Relaxed point defects in HfTaC2 (R-3m)

Each is one defect in a periodic cell, named by the atoms that it adds and removes. Nearby atoms may have rearranged, and its site needn't be the most stable one. Unless it was free, the lattice is the bulk crystal's, which may come from another functional.

Cu in place of one Hf atom (C30CuHf14Ta15), relaxed in r2SCAN:
60
Lattice="-4.8129 8.3361 0 8.0215 -0.9262 -5.2597 -8.0215 -0.9262 -5.2597" pbc="T T T"
Cu 0 -1.427 -10.295
C 0.002 1.848 -9.152
C -3.205 1.85 -9.153
C -1.614 4.625 -9.165
C -1.634 -0.91 -9.113
C 1.641 -0.913 -9.108
C -4.804 4.589 -9.116
Ta -3.227 -0.011 -7.871
Ta 0.001 -0.025 -7.901
Ta 3.238 0.003 -7.868
Ta -4.829 2.74 -7.87
Ta -1.622 2.764 -7.898
Ta -6.373 5.564 -7.93
Ta -3.253 5.553 -7.934
C -4.816 0.913 -6.613
C -1.601 0.926 -6.618
C 1.614 0.93 -6.621
C -6.412 3.694 -6.621
C -3.204 3.697 -6.621
C 0.006 3.701 -6.634
C -8.024 6.483 -6.625
C -4.808 6.481 -6.623
C -1.591 6.484 -6.629
Hf -9.612 1.833 -5.26
Hf -8.031 4.622 -5.282
Hf -4.809 4.627 -5.268
Hf -1.589 4.633 -5.284
Hf 1.641 4.673 -5.278
Hf -9.684 7.397 -5.267
Hf -6.419 7.403 -5.259
Hf -3.196 7.404 -5.259
Hf 0.067 7.407 -5.267
Hf -6.432 1.825 -5.248
Hf -3.207 1.842 -5.238
Hf 0.01 1.854 -5.248
Hf 3.22 1.857 -5.242
C -3.215 -0.01 -3.897
C 0.005 -0.006 -3.901
C 3.222 -0.01 -3.9
C -4.81 2.775 -3.889
C -1.598 2.778 -3.9
C 1.609 2.781 -3.898
C -6.423 5.545 -3.904
C -3.198 5.548 -3.907
C 0.019 5.553 -3.912
Ta -8.053 6.474 -2.663
Ta -1.566 6.479 -2.663
Ta -1.557 0.897 -2.589
Ta 1.571 0.888 -2.59
Ta -6.413 3.711 -2.631
Ta -3.184 3.721 -2.629
Ta 0.024 3.723 -2.649
Ta -4.803 6.516 -2.6
C -3.197 1.847 -1.364
C 0 1.865 -1.399
C -4.808 4.632 -1.37
C -1.602 4.626 -1.37
C -6.438 7.38 -1.425
C -3.181 7.377 -1.419
Hf -3.234 5.593 -0.011

Cu in place of one Ta atom (C30CuHf15Ta14), relaxed in r2SCAN:
60
Lattice="-4.8129 8.3361 0 8.0215 -0.9262 -5.2597 -8.0215 -0.9262 -5.2597" pbc="T T T"
C -0.016 1.843 -9.157
C -4.815 4.631 -9.161
C -1.617 4.622 -9.155
C -1.605 -0.93 -9.145
C 1.601 -0.927 -9.149
C -3.215 1.851 -9.145
Ta -3.212 -0.006 -7.862
Ta 0.002 -0.003 -7.879
Ta 3.217 0.01 -7.861
Ta -4.816 2.786 -7.896
Ta -1.595 2.787 -7.91
Ta -6.421 5.549 -7.888
Ta -3.203 5.56 -7.887
C -4.803 0.934 -6.617
C -1.603 0.923 -6.625
C 1.601 0.915 -6.623
C 3.202 3.62 -6.596
C -6.417 3.704 -6.625
C -3.212 3.707 -6.626
C 0.001 3.705 -6.631
C -8.013 6.486 -6.619
C -4.815 6.481 -6.613
C -1.615 6.485 -6.622
C 1.535 6.517 -6.597
Hf 6.401 1.838 -5.271
Hf -6.419 1.854 -5.254
Hf 0.012 1.869 -5.28
Hf -8.053 4.615 -5.288
Hf -1.583 4.632 -5.281
Hf 1.627 4.645 -5.309
Hf -4.79 -0.919 -5.228
Hf 3.196 1.826 -5.229
Hf -3.195 1.865 -5.242
Hf -4.815 4.648 -5.222
Hf -6.394 7.398 -5.213
Hf -3.228 7.397 -5.226
Hf -0.026 7.413 -5.228
C -3.203 0 -3.887
C 3.203 -0.004 -3.877
C -0.007 0.076 -3.924
C -4.818 2.777 -3.893
C -1.596 2.783 -3.893
C 1.606 2.786 -3.887
C -6.495 5.509 -3.918
C -3.153 5.516 -3.923
C 0.006 5.555 -3.89
Ta -0.016 3.691 -2.654
Cu -4.446 6.717 -2.74
Ta -1.585 0.878 -2.617
Ta 1.576 0.898 -2.611
Ta -3.25 3.739 -2.624
Ta -6.386 3.756 -2.64
Ta -7.953 6.487 -2.629
Ta -1.656 6.47 -2.624
C -3.22 1.845 -1.359
C -0.001 1.851 -1.361
C -1.616 4.626 -1.367
C -3.137 7.454 -1.314
Hf -3.24 5.558 -0.038
Hf -4.82 8.319 -0.025

Cu in place of one C atom (C29CuHf15Ta15), relaxed in r2SCAN:
60
Lattice="-4.8129 8.3361 0 8.0215 -0.9262 -5.2597 -8.0215 -0.9262 -5.2597" pbc="T T T"
Hf -4.813 6.482 -10.491
C -1.611 -0.92 -9.159
C 1.611 -0.922 -9.158
C -3.21 1.853 -9.154
C 0 1.869 -9.175
C -4.814 4.622 -9.16
C -1.587 4.622 -9.175
Ta -0.003 0.157 -7.972
Ta -6.556 5.473 -7.972
Ta -3.071 5.481 -7.971
Ta -3.202 -0.01 -7.892
Ta 3.203 -0.004 -7.892
Ta -4.816 2.798 -7.887
Ta -1.621 2.769 -7.878
Ta 1.609 2.801 -7.865
Ta 0.02 5.551 -7.871
C -4.811 0.929 -6.63
C -1.604 0.931 -6.624
C 1.611 0.934 -6.622
C -6.424 3.699 -6.628
C -3.208 3.7 -6.626
C 0.002 3.705 -6.62
C -8.029 6.483 -6.628
Cu -4.814 6.483 -6.639
C -1.597 6.484 -6.626
Hf -4.823 -0.921 -5.285
Hf 4.824 -0.919 -5.285
Hf -6.418 1.839 -5.288
Hf 0.003 1.843 -5.264
Hf -3.201 1.855 -5.273
Hf 3.211 1.868 -5.261
Hf -8.014 4.636 -5.265
Hf -1.611 4.633 -5.263
Hf 1.607 4.618 -5.268
Hf -1.695 -0.873 -5.161
Hf 1.697 -0.868 -5.163
Hf -4.811 4.526 -5.159
C -3.221 0.01 -3.886
C 0 0.008 -3.884
C 3.221 0.013 -3.887
C -4.809 2.764 -3.883
C -1.606 2.775 -3.894
C 1.603 2.777 -3.895
C -0.02 5.542 -3.915
C -6.418 5.556 -3.886
C -3.208 5.551 -3.886
Ta -1.58 0.942 -2.62
Ta 1.592 0.938 -2.622
Ta -3.19 3.708 -2.615
Ta 0 3.683 -2.633
Ta -4.815 6.486 -2.631
Ta -1.626 6.473 -2.614
C -3.21 1.856 -1.367
C -0.003 1.851 -1.36
C -4.81 4.633 -1.362
C -1.607 4.629 -1.361
C -6.411 7.41 -1.363
C -3.214 7.409 -1.362
Hf -1.616 2.779 -0.021
Hf -3.22 5.548 -0.013
